Relaxed structures: P-3m1 ZrS2(0001) on P63/mmc WSe2(0001)

3 cells of ZrS2(0001) on 4 of WSe2(0001), with [01-10] along [11-20]; the film is strained by +3.6% and +3.6% in the plane and −2.0% along its normal. The learned potential PET-MAD placed the film on the substrate, for up to three pairs of terminations. DFT then relaxed up to 6 Å on each side of the interface, with the rest of the substrate held and the rest of the film rigid, and the same atoms of each slab alone.

The interface (24 S, 32 Se, 16 W and 12 Zr atoms), relaxed in r2SCAN+rVV10:
84
Lattice="6.5986 0 0 -3.2993 5.7146 0 0 0 60.48" pbc="T T F"
Se 1.656 0.946 7.052
Se 4.955 0.946 7.052
Se 0.006 3.803 7.052
Se 3.306 3.803 7.052
W 0.004 1.898 8.716
W 3.303 1.898 8.716
W -1.646 4.755 8.716
W 1.653 4.755 8.716
Se 1.653 0.945 10.376
Se 4.953 0.945 10.376
Se 0.004 3.803 10.376
Se 3.303 3.803 10.376
Se 0 1.905 13.692
Se 3.299 1.905 13.692
Se -1.65 4.762 13.692
Se 1.65 4.762 13.692
W 1.65 0.952 15.358
W 4.949 0.952 15.358
W 0 3.81 15.358
W 3.299 3.81 15.358
Se 0 1.905 17.024
Se 3.299 1.905 17.024
Se -1.65 4.762 17.024
Se 1.65 4.762 17.024
Se 1.65 0.952 20.234
Se 4.949 0.952 20.234
Se 0 3.81 20.234
Se 3.299 3.81 20.234
W 0 1.905 21.9
W 3.299 1.905 21.9
W -1.65 4.762 21.9
W 1.65 4.762 21.9
Se 1.65 0.952 23.566
Se 4.949 0.952 23.566
Se 0 3.81 23.566
Se 3.299 3.81 23.566
Se -0.007 1.919 26.847
Se 3.293 1.911 26.847
Se -1.66 4.771 26.847
Se 1.644 4.771 26.848
W 1.64 0.961 28.512
W 4.946 0.96 28.514
W -0.008 3.825 28.515
W 3.291 3.815 28.515
Se -0.005 1.923 30.175
Se 3.293 1.905 30.174
Se -1.664 4.772 30.181
Se 1.646 4.771 30.185
S -0.208 0.943 33.538
S 3.092 2.866 33.538
S -0.202 4.761 33.53
Zr 4.194 0.949 34.908
Zr 0.895 2.859 34.91
Zr -2.407 4.761 34.917
S 1.996 0.953 36.285
S -1.304 2.855 36.285
S 1.99 4.762 36.291
S -0.204 0.947 39.272
S 3.095 2.852 39.272
S -0.204 4.757 39.272
Zr 4.197 0.949 40.655
Zr 0.898 2.854 40.655
Zr -2.402 4.758 40.655
S 1.995 0.949 42.038
S -1.305 2.854 42.038
S 1.995 4.759 42.038
S -0.204 0.947 45.013
S 3.095 2.852 45.013
S -0.204 4.757 45.013
Zr 4.197 0.949 46.397
Zr 0.898 2.854 46.397
Zr -2.402 4.758 46.397
S 1.995 0.949 47.779
S -1.305 2.854 47.779
S 1.995 4.759 47.779
S -0.202 0.95 50.715
S 3.097 2.855 50.715
S -0.202 4.76 50.715
Zr 4.197 0.942 52.092
Zr 0.897 2.847 52.092
Zr -2.402 4.752 52.092
S 1.995 0.949 53.47
S -1.304 2.853 53.47
S 1.995 4.758 53.47

The strained slab of P-3m1 ZrS2(0001) alone (24 S and 12 Zr atoms), relaxed in r2SCAN+rVV10:
36
Lattice="6.5986 0 0 -3.2993 5.7146 0 0 0 33.6" pbc="T T F"
S -0.205 0.952 6.856
S 3.094 2.857 6.856
S -0.205 4.762 6.856
Zr 4.196 0.951 8.234
Zr 0.897 2.855 8.234
Zr -2.403 4.76 8.234
S 1.996 0.954 9.611
S -1.303 2.859 9.611
S 1.996 4.763 9.611
S -0.204 0.945 12.545
S 3.096 2.849 12.545
S -0.204 4.754 12.545
Zr 4.198 0.946 13.929
Zr 0.898 2.851 13.929
Zr -2.401 4.756 13.929
S 1.995 0.947 15.312
S -1.304 2.851 15.312
S 1.995 4.756 15.312
S -0.204 0.945 18.287
S 3.096 2.849 18.287
S -0.204 4.754 18.287
Zr 4.198 0.946 19.671
Zr 0.898 2.851 19.671
Zr -2.401 4.756 19.671
S 1.995 0.947 21.053
S -1.304 2.851 21.053
S 1.995 4.756 21.053
S -0.201 0.947 23.988
S 3.098 2.852 23.988
S -0.201 4.757 23.988
Zr 4.197 0.94 25.365
Zr 0.898 2.845 25.365
Zr -2.401 4.749 25.365
S 1.996 0.946 26.744
S -1.304 2.851 26.744
S 1.996 4.756 26.744
